Relaxed surfaces of AgInSe2 (R-3m)

Miller indices refer to the conventional cell with roughly a = 4.0 Å, c = 19.7 Å. A slab's termination, or an adsorbate's site, needn't be the most stable one. Unless it was free, the lattice is the bulk crystal's, which may come from another functional.

A (10-11) slab (10 Ag, 10 In and 20 Se atoms), relaxed in r2SCAN+rVV10:
40
Lattice="6.9602 0 0 2.2354 7.5656 0 0 0 31.2296" pbc="T T F"
Se 3.367 0.628 7.246
Se 3.787 4.593 7.477
Ag 1.085 0.731 8.229
In 5.467 6.101 8.806
In 4.471 2.475 8.854
Ag 2.004 5.668 8.969
Se 6.93 4.077 9.646
Se 6.097 0.507 9.798
Ag 1.254 1.747 10.848
Se 3.552 2.921 11.302
Se 4.737 6.758 11.308
In 5.886 4.463 12.188
In 4.627 0.631 12.289
Se 6.861 2.095 13.187
Se 8.053 5.898 13.182
Ag 2.279 3.451 13.932
Ag 3.388 7.198 13.95
Se 3.429 0.997 14.712
Se 4.62 4.765 14.66
In 5.715 2.424 15.615
In 6.833 6.207 15.615
Se 8.002 3.851 16.517
Se 6.811 0.083 16.57
Ag 2.192 1.397 17.298
Ag 3.318 5.216 17.28
Se 4.57 2.753 18.042
Se 5.614 6.516 18.048
In 6.804 4.217 18.941
In 5.545 0.386 19.042
Se 0.919 1.928 19.927
Se 1.969 5.656 19.922
Ag 3.216 3.102 20.382
Se 5.334 4.341 21.432
Se 4.501 0.771 21.583
Ag 4.702 6.746 22.26
In 6.96 2.374 22.376
In 8.199 6.313 22.424
Ag 3.386 4.118 23.001
Se 0.683 0.256 23.753
Se 8.064 4.221 23.983

A (10-11) slab (10 Ag, 10 In and 20 Se atoms), relaxed in r2SCAN+rVV10 with the first 16 atoms held:
40
Lattice="3.9445 0 0 0 13.3499 0 0 0 30.3984" pbc="T T F"
In 1.972 4.212 12.249
In 0 10.886 12.249
Se 0 5.967 13.101
Se 1.972 12.642 13.101
Ag 0 1.165 13.932
Ag 1.972 7.84 13.932
Se 1.972 3.039 14.763
Se 0 9.714 14.763
In 0 4.794 15.615
In 1.972 11.469 15.615
Se 1.972 6.549 16.467
Se 0 13.224 16.467
Ag 1.972 1.748 17.298
Ag 0 8.423 17.298
Se 0 3.622 18.129
Se 1.972 10.297 18.129
Se 1.547 2.649 7.115
Se 0.421 9.322 7.117
Ag 1.285 0.363 8.193
Ag 0.686 7.037 8.196
In 3.542 3.464 8.594
In 2.37 10.139 8.595
Se 2.541 5.708 9.447
Se 3.371 12.385 9.443
Ag 1.903 0.715 10.896
Ag 0.067 7.39 10.897
Se 0.046 2.581 11.09
Se 1.926 9.255 11.091
In 1.973 5.328 19.071
In 0 12.004 19.069
Se 1.971 0.43 19.797
Se 0.003 7.104 19.795
Se 1.537 4.075 21.485
Se 0.441 10.748 21.482
Ag 3.539 2.569 22.189
Ag 2.386 9.249 22.196
In 0.608 6.388 22.301
In 1.362 13.063 22.301
Se 3.32 0.568 23.744
Se 2.594 7.244 23.744

A (10-14) slab (6 Ag, 6 In and 12 Se atoms), relaxed in r2SCAN+rVV10:
24
Lattice="3.9445 0 0 0 8.0002 0 0 0 28.5102" pbc="T T F"
Se 3.468 4.473 6.543
Se 0.327 0.332 7.21
Ag 2.124 2.289 7.345
In 1.595 6.063 7.383
Ag 0.026 3.826 9.18
In 0.038 0.085 9.972
Se 2.032 6.099 9.985
Se 1.941 2.118 10.142
Se 3.912 0.124 12.698
In 1.974 2.138 12.875
Se 0.015 4.1 12.944
Ag 1.97 6.122 12.919
Se 1.955 1.956 15.559
In 3.941 3.918 15.628
Ag 0 7.934 15.584
Se 2.002 5.933 15.805
Se 0.029 3.938 18.362
In 1.932 5.971 18.532
Se 3.883 7.957 18.518
Ag 1.944 2.23 19.324
In 0.375 7.993 21.12
Ag 3.79 3.767 21.159
Se 1.643 5.725 21.293
Se 2.447 1.583 21.96

A (21-34) slab (9 Ag, 9 In and 18 Se atoms), relaxed in r2SCAN+rVV10 with the first 12 atoms held:
36
Lattice="6.9602 0 0 2.2354 10.1938 0 0 0 24.4228" pbc="T T F"
Se 3.473 7.633 10.947
Ag 0 0 10.962
Se 5.722 2.561 10.978
In 4.598 5.097 10.962
Se 2.356 1.01 12.196
Ag 1.118 3.571 12.211
Se 6.84 6.132 12.227
In 5.715 8.668 12.211
Se 3.473 4.58 13.445
In 4.598 2.044 13.46
Ag 2.235 7.141 13.46
Se 7.958 9.702 13.476
Se 5.364 2.593 6.468
Se 2.865 6.782 6.659
In 4.008 4.56 7.343
Ag 7.307 3.461 7.949
Se 1.508 0.37 7.995
In 4.402 8.079 8.444
Ag 5.874 1.042 8.502
Se 5.921 5.849 8.696
Ag 8.355 7.015 8.8
Se 2.433 3.887 9.423
In 3.233 1.358 9.732
Se 6.891 9.155 9.68
In 5.963 5.784 14.691
Se 4.54 8.18 14.743
Se 6.763 3.255 14.999
Ag 0.84 0.126 15.623
Se 3.275 1.292 15.726
Ag 3.322 6.099 15.921
In 7.029 9.256 15.979
Se 7.688 6.771 16.428
Ag 1.889 3.681 16.474
In 5.187 2.581 17.08
Se 6.331 0.359 17.763
Se 3.832 4.548 17.955

A (10-17) slab (14 Ag, 14 In and 28 Se atoms), relaxed in r2SCAN+rVV10 with the first 26 atoms held:
56
Lattice="7.8889 0 0 -1.9722 10.3339 0 0 0 29.619" pbc="T T F"
Ag 0 5.27 11.548
Ag 3.944 5.27 11.548
Se 1.972 3.307 12.138
Se 5.917 3.307 12.138
In 0 1.42 12.635
In 3.944 1.42 12.635
Se 0 9.867 13.133
Se 3.944 9.867 13.133
Ag 1.972 7.904 13.722
Ag 5.917 7.904 13.722
Se 0 5.941 14.312
Se 3.944 5.941 14.312
In 1.972 4.055 14.809
In 5.917 4.055 14.809
Se 0 2.168 15.307
Se 3.944 2.168 15.307
Ag 1.972 0.205 15.897
Ag 5.917 0.205 15.897
Se 1.972 8.576 16.486
Se 5.917 8.576 16.486
In 0 6.69 16.984
In 3.944 6.69 16.984
Se 1.972 4.803 17.481
Se 5.917 4.803 17.481
Ag 0 2.84 18.071
Ag 3.944 2.84 18.071
Se 4.033 7.778 7.112
Se 0.125 8.224 7.706
Ag 4.753 9.918 8.189
In 5.966 6.533 8.337
In 1.961 6.451 8.403
Se 3.707 4.547 8.836
Se -0.268 4.588 8.767
Ag 2.03 2.696 9.344
Ag 5.87 2.692 9.367
Se 0.308 0.854 9.823
Se 4.181 0.667 9.877
In 0.016 9.149 10.274
In 3.796 9.02 10.654
Se 5.825 7.36 10.927
Se 1.847 7.257 11.008
Se 6.042 0.853 18.611
Se 2.064 0.75 18.692
In 2.121 9.424 18.965
In 5.901 9.295 19.345
Se 3.708 7.443 19.742
Se -0.308 7.256 19.796
Ag 2.019 5.418 20.251
Ag 5.859 5.414 20.275
Se 4.182 3.563 20.783
Se 0.268 3.522 20.852
In 5.928 1.659 21.216
In 1.923 1.576 21.282
Ag 1.164 8.526 21.43
Se 5.791 10.22 21.912
Se 3.856 0.332 22.507
